Relaxed structures: R-3m Bi2Te3(0001) on R-3m Bi4Te3(10-14)

4 cells of Bi2Te3(0001) on 1 of Bi4Te3(10-14), with [1-210] along [1-210]; the film is strained by +1.4% and −0.6% in the plane and −0.3% along its normal. The learned potential PET-MAD placed the film on the substrate, for up to three pairs of terminations. DFT then relaxed up to 6 Å on each side of the interface, with the rest of the substrate held and the rest of the film rigid, and the same atoms of each slab alone.

The interface (52 Bi and 57 Te atoms), relaxed in r2SCAN+rVV10:
109
Lattice="4.4539 0 0 0 15.1251 0 0 0 69.12" pbc="T T F"
Bi 2.225 0.629 6.939
Te 4.45 2.676 6.952
Bi 2.224 4.865 8.021
Te 0.003 7.001 8.27
Bi 2.225 9.457 8.981
Te 0 11.481 9.441
Bi 2.23 14.61 9.717
Bi 0.003 1.409 10.531
Te 2.227 4.144 10.872
Bi 4.452 6.239 11.426
Te 2.228 8.551 11.915
Bi 0 10.892 12.486
Te 2.227 12.925 13.118
Bi 0 0.67 13.448
Bi 2.227 2.652 14.098
Te 0 5.521 14.428
Bi 2.227 7.554 15.06
Te 0 9.879 15.587
Bi 2.227 12.204 16.113
Te 0 14.237 16.745
Bi 2.227 1.981 17.075
Bi 0 3.963 17.726
Te 2.227 6.833 18.055
Bi 0 8.866 18.687
Te 2.227 11.19 19.214
Bi 0 13.515 19.741
Te 2.227 0.423 20.373
Bi 0 3.293 20.702
Bi 2.227 5.275 21.353
Te 0 8.144 21.683
Bi 2.227 10.177 22.315
Te 0 12.502 22.841
Bi 2.227 14.827 23.368
Te 0 1.735 24
Bi 2.227 4.604 24.33
Bi 0 6.586 24.98
Te 2.227 9.456 25.31
Bi 0 11.489 25.942
Te 2.228 13.771 26.623
Bi 0 0.933 27.052
Te 2.227 3.035 27.612
Bi 0.001 5.939 27.942
Bi 2.228 7.92 28.645
Te 0 10.877 28.978
Bi 2.223 12.873 29.632
Te 0.002 0.091 30.036
Bi 2.22 2.395 30.461
Te 4.452 4.519 31.046
Bi 2.219 6.731 31.425
Te 4.449 8.135 33.627
Te 2.224 11.966 33.636
Te 4.45 0.664 33.798
Te 2.224 4.352 33.955
Bi 2.225 9.442 35.388
Bi 4.451 13.178 35.397
Bi 2.223 1.798 35.59
Bi 4.45 5.652 35.553
Te 4.449 3.111 37.535
Te 2.222 6.945 37.536
Te 4.447 10.668 37.473
Te 2.222 14.38 37.486
Bi 4.451 0.553 39.551
Bi 2.224 4.335 39.551
Bi 4.451 8.116 39.551
Bi 2.224 11.897 39.551
Te 2.221 1.799 41.265
Te 4.448 5.58 41.265
Te 2.221 9.362 41.265
Te 4.448 13.143 41.265
Te 4.453 3.103 44.267
Te 2.226 6.885 44.267
Te 4.453 10.666 44.267
Te 2.226 14.447 44.267
Bi 0.002 0.567 45.976
Bi 2.229 4.348 45.976
Bi 0.002 8.13 45.976
Bi 2.229 11.911 45.976
Te 2.225 1.819 48.009
Te 4.452 5.601 48.009
Te 2.225 9.382 48.009
Te 4.452 13.163 48.009
Bi 4.451 3.074 50.044
Bi 2.224 6.855 50.044
Bi 4.451 10.637 50.044
Bi 2.224 14.418 50.044
Te 4.448 0.539 51.758
Te 2.221 4.32 51.758
Te 4.448 8.101 51.758
Te 2.221 11.883 51.758
Te 2.226 1.843 54.76
Te 4.453 5.624 54.76
Te 2.226 9.405 54.76
Te 4.453 13.187 54.76
Bi 0.002 3.088 56.469
Bi 2.229 6.869 56.469
Bi 0.002 10.65 56.469
Bi 2.229 14.432 56.469
Te 0.001 0.545 58.495
Te 2.228 4.327 58.495
Te 0.001 8.108 58.495
Te 2.228 11.889 58.495
Bi 2.231 1.784 60.557
Bi 0.004 5.565 60.557
Bi 2.231 9.346 60.557
Bi 0.004 13.127 60.557
Te 0.002 3.027 62.256
Te 2.229 6.808 62.256
Te 0.002 10.589 62.256
Te 2.229 14.37 62.256

The strained slab of R-3m Bi2Te3(0001) alone (24 Bi and 36 Te atoms), relaxed in r2SCAN+rVV10:
60
Lattice="4.4539 0 0 0 15.1251 0 0 0 43.2" pbc="T T F"
Te 4.445 0.584 7.363
Te 2.218 4.366 7.363
Te 4.446 8.146 7.363
Te 2.219 11.928 7.363
Bi 2.22 1.831 9.061
Bi 4.447 5.612 9.06
Bi 2.22 9.393 9.06
Bi 4.447 13.175 9.06
Te 4.446 3.067 11.098
Te 2.218 6.848 11.098
Te 4.445 10.63 11.098
Te 2.218 14.411 11.098
Bi 4.446 0.523 13.137
Bi 2.219 4.304 13.137
Bi 4.446 8.085 13.137
Bi 2.219 11.867 13.137
Te 2.217 1.769 14.851
Te 4.444 5.55 14.851
Te 2.217 9.331 14.851
Te 4.444 13.112 14.851
Te 4.449 3.073 17.853
Te 2.222 6.854 17.853
Te 4.449 10.635 17.853
Te 2.222 14.416 17.853
Bi 4.452 0.537 19.562
Bi 2.225 4.318 19.562
Bi 4.452 8.099 19.562
Bi 2.225 11.88 19.562
Te 2.221 1.789 21.595
Te 4.448 5.57 21.595
Te 2.221 9.351 21.595
Te 4.448 13.133 21.595
Bi 4.446 3.044 23.63
Bi 2.219 6.825 23.63
Bi 4.446 10.606 23.63
Bi 2.219 14.387 23.63
Te 4.444 0.508 25.344
Te 2.217 4.289 25.344
Te 4.444 8.071 25.344
Te 2.217 11.852 25.344
Te 2.222 1.812 28.346
Te 4.449 5.594 28.346
Te 2.222 9.375 28.346
Te 4.449 13.156 28.346
Bi 4.452 3.057 30.055
Bi 2.225 6.839 30.055
Bi 4.452 10.62 30.055
Bi 2.225 14.401 30.055
Te 4.45 0.515 32.081
Te 2.223 4.296 32.081
Te 4.45 8.077 32.081
Te 2.223 11.858 32.081
Bi 2.226 1.753 34.143
Bi 4.453 5.534 34.143
Bi 2.226 9.315 34.143
Bi 4.453 13.097 34.143
Te 4.451 2.996 35.843
Te 2.224 6.777 35.843
Te 4.451 10.559 35.843
Te 2.224 14.34 35.843
